Relaxed crystal structures

RbDySe4 (P4/nbm), relaxed in r2SCAN+rVV10:
{"group": "P4/nbm", "origin": 2, "cell": {"a": 6.243, "c": 8.487}, "sites": [["Rb", "2a", 0.25, 0.25, 0], ["Dy", "2b", 0.25, 0.25, 0.5], ["Se", "8m", 0.114, 0.886, 0.2996]]}

KDySe2 (R-3m), relaxed in r2SCAN+rVV10:
{"group": "R-3m", "cell": {"a": 4.166, "c": 22.655}, "sites": [["K", "3a", 0, 0, 0], ["Dy", "3b", 0, 0, 0.5], ["Se", "6c", 0, 0, 0.2359]]}

DyBiSe3 (R3m), relaxed in r2SCAN+rVV10:
{"group": "R3m", "cell": {"a": 4.116, "c": 29.053}, "sites": [["Dy", "3a", 0, 0, 0], ["Bi", "3a", 0, 0, 0.2012], ["Se", "3a", 0, 0, 0.3813], ["Se", "3a", 0, 0, 0.605], ["Se", "3a", 0, 0, 0.8151]]}

DyBiSe3 (Pnma), relaxed in r2SCAN+rVV10:
{"group": "Pnma", "cell": {"a": 11.501, "b": 3.961, "c": 11.456}, "sites": [["Dy", "4c", 0.6881, 0.75, 0.4981], ["Bi", "4c", 0.5164, 0.25, 0.199], ["Se", "4c", 0.6273, 0.75, 0.0505], ["Se", "4c", 0.7233, 0.25, 0.3171], ["Se", "4c", 0.4575, 0.75, 0.3815]]}

Bi2Se3 (Pnma), relaxed in r2SCAN+rVV10:
{"group": "Pnma", "cell": {"a": 11.963, "b": 4.121, "c": 11.541}, "sites": [["Bi", "4c", 0.6551, 0.75, 0.4614], ["Bi", "4c", 0.5147, 0.25, 0.171], ["Se", "4c", 0.6255, 0.75, 0.0531], ["Se", "4c", 0.7161, 0.25, 0.3027], ["Se", "4c", 0.4466, 0.75, 0.367]]}

RbDyMgSe3 (Cmcm), relaxed in r2SCAN+rVV10:
{"group": "Cmcm", "cell": {"a": 4.212, "b": 15.034, "c": 11.063}, "sites": [["Rb", "4c", 0, 0.2585, 0.25], ["Dy", "4a", 0, 0, 0], ["Mg", "4c", 0, 0.5395, 0.25], ["Se", "4c", 0, 0.9405, 0.25], ["Se", "8f", 0, 0.3758, 0.5541]]}

RbDyMgSe3 (Cmcm), relaxed in r2SCAN:
{"group": "Cmcm", "cell": {"a": 4.234, "b": 15.322, "c": 11.13}, "sites": [["Rb", "4c", 0, 0.2583, 0.25], ["Dy", "4a", 0, 0, 0], ["Mg", "4c", 0, 0.5377, 0.25], ["Se", "4c", 0, 0.9408, 0.25], ["Se", "8f", 0, 0.3786, 0.5554]]}

RbDyCdSe3 (Cmcm), relaxed in r2SCAN+rVV10:
{"group": "Cmcm", "cell": {"a": 4.225, "b": 15.092, "c": 11.022}, "sites": [["Rb", "4c", 0, 0.255, 0.25], ["Dy", "4a", 0, 0, 0], ["Cd", "4c", 0, 0.5415, 0.25], ["Se", "4c", 0, 0.9341, 0.25], ["Se", "8f", 0, 0.3735, 0.5462]]}

NaDySe2 (R-3m), relaxed in r2SCAN+rVV10:
{"group": "R-3m", "cell": {"a": 4.103, "c": 20.584}, "sites": [["Na", "3a", 0, 0, 0], ["Dy", "3b", 0, 0, 0.5], ["Se", "6c", 0, 0, 0.2442]]}

DyBiSe3 (Pnma), relaxed in r2SCAN+rVV10:
{"group": "Pnma", "cell": {"a": 11.341, "b": 4.127, "c": 11.159}, "sites": [["Bi", "4c", 0.6733, 0.75, 0.4638], ["Dy", "4c", 0.4897, 0.25, 0.1708], ["Se", "4c", 0.6158, 0.75, 0.0607], ["Se", "4c", 0.7255, 0.25, 0.2982], ["Se", "4c", 0.4514, 0.75, 0.3603]]}
